Relaxed point defects in HgSnIn2S4Se2 (I41/amd)

Each is one defect in a periodic cell, named by the atoms that it adds and removes. Nearby atoms may have rearranged, and its site needn't be the most stable one. Unless it was free, the lattice is the bulk crystal's, which may come from another functional.

One interstitial Ag atom (AgHg8In16S32Se16Sn8), relaxed in r2SCAN+rVV10 with the lattice free:
81
Lattice="7.8589 7.8589 0 7.871 -7.871 0 -11.8066 11.8065 -16.273" pbc="T T T"
S -5.689 9.846 -16.264
S -2.189 9.845 -16.263
S -5.696 17.685 -16.263
S -2.196 17.683 -16.264
S -5.683 5.9 -16.168
S -2.19 5.899 -16.168
Sn -3.938 7.874 -16.205
Sn -3.94 11.806 -16.18
Sn 3.924 11.784 -16.205
S -5.69 13.764 -16.183
S -2.196 13.765 -16.183
Sn -3.945 15.724 -16.18
Hg -7.872 9.835 -14.866
Hg -0.007 9.829 -14.859
S -3.937 4.021 -13.677
S -3.937 7.779 -13.677
S -3.941 11.891 -13.658
S -3.944 15.638 -13.658
Se -0.005 4.127 -13.473
In -5.732 5.901 -13.514
In -2.141 5.898 -13.514
Se -0.005 7.66 -13.477
Se -0.01 11.998 -13.477
In -5.743 13.763 -13.51
In -2.143 13.766 -13.51
Se -0.009 15.531 -13.473
In 0.001 0.169 -10.777
In -0.003 3.76 -10.777
Se -1.774 5.896 -10.818
Se 1.76 5.896 -10.813
In -0.009 8.029 -10.78
In -0.006 11.629 -10.78
Se -1.774 13.762 -10.813
Se 1.759 13.762 -10.818
S -1.88 1.964 -10.613
S 1.878 1.964 -10.613
S -1.881 9.831 -10.633
S 1.866 9.828 -10.633
Hg -3.937 5.9 -9.424
Hg 3.928 5.894 -9.431
S -0.001 0.217 -8.122
Sn 1.973 1.963 -8.086
Sn 5.905 1.961 -8.11
S -0.002 3.711 -8.122
S -0.008 8.082 -8.107
Sn 1.952 9.827 -8.11
Sn 5.883 9.824 -8.086
S -0.006 11.576 -8.107
S 3.945 0.211 -8.027
S 3.944 3.712 -8.028
S 3.913 8.076 -8.028
S 3.912 11.576 -8.027
Hg -0.005 5.872 -6.768
Hg 7.861 5.915 -6.768
S 2.058 1.962 -5.547
S 5.785 1.961 -5.529
S 2.072 9.826 -5.529
S 5.798 9.826 -5.547
In 3.894 0.136 -5.384
In 3.893 3.788 -5.385
In 3.964 8 -5.385
In 3.963 11.652 -5.384
Se 2.151 -1.991 -5.332
Se 5.718 -1.952 -5.332
Se 2.144 5.912 -5.332
Se 5.712 5.875 -5.332
Ag 7.864 1.958 -4.009
Se 3.915 -3.755 -2.686
Se 3.954 -0.187 -2.686
Se 3.947 4.11 -2.686
Se 3.91 7.678 -2.686
In 6.041 -2.012 -2.633
In 9.693 -2.013 -2.633
In 6.034 5.929 -2.633
In 9.686 5.928 -2.633
S 7.868 -3.847 -2.47
S 7.867 -0.121 -2.489
S 7.861 4.037 -2.489
S 7.86 7.764 -2.47
Hg 3.907 1.961 -1.25
Hg 11.821 1.955 -1.25
